Relaxed structures: Rb2PdO2

In Rb2PdO2, every O atom was replaced by Se or Te. Each began in the structure of Rb2PdO2, and the atoms and the lattice relaxed within its symmetry.

Rb2PdO2 (Immm), relaxed in r2SCAN (VASP):
{"group": "Immm", "cell": {"a": 3.203, "b": 6.21, "c": 9.029}, "sites": [["O", "4g", 0, 0.2127, 0], ["Pd", "2b", 0, 0.5, 0.5], ["Rb", "4i", 0, 0, 0.322]]}

Rb2PdSe2 (Immm), relaxed in r2SCAN (VASP):
{"group": "Immm", "cell": {"a": 3.807, "b": 7.666, "c": 10.157}, "sites": [["Pd", "2b", 0, 0.5, 0.5], ["Rb", "4i", 0, 0, 0.3055], ["Se", "4g", 0, 0.2126, 0]]}

Rb2PdSe2 (Immm), relaxed in LDA (SIESTA):
{"group": "Immm", "cell": {"a": 3.778, "b": 7.364, "c": 9.868}, "sites": [["Pd", "2b", 0, 0.5, 0.5], ["Rb", "4i", 0, 0, 0.303], ["Se", "4g", 0, 0.2206, 0]]}

Rb2PdTe2 (Immm), relaxed in PBEsol (VASP):
{"group": "Immm", "cell": {"a": 4.027, "b": 7.979, "c": 10.669}, "sites": [["Pd", "2b", 0, 0.5, 0.5], ["Rb", "4i", 0, 0, 0.3008], ["Te", "4g", 0, 0.2145, 0]]}
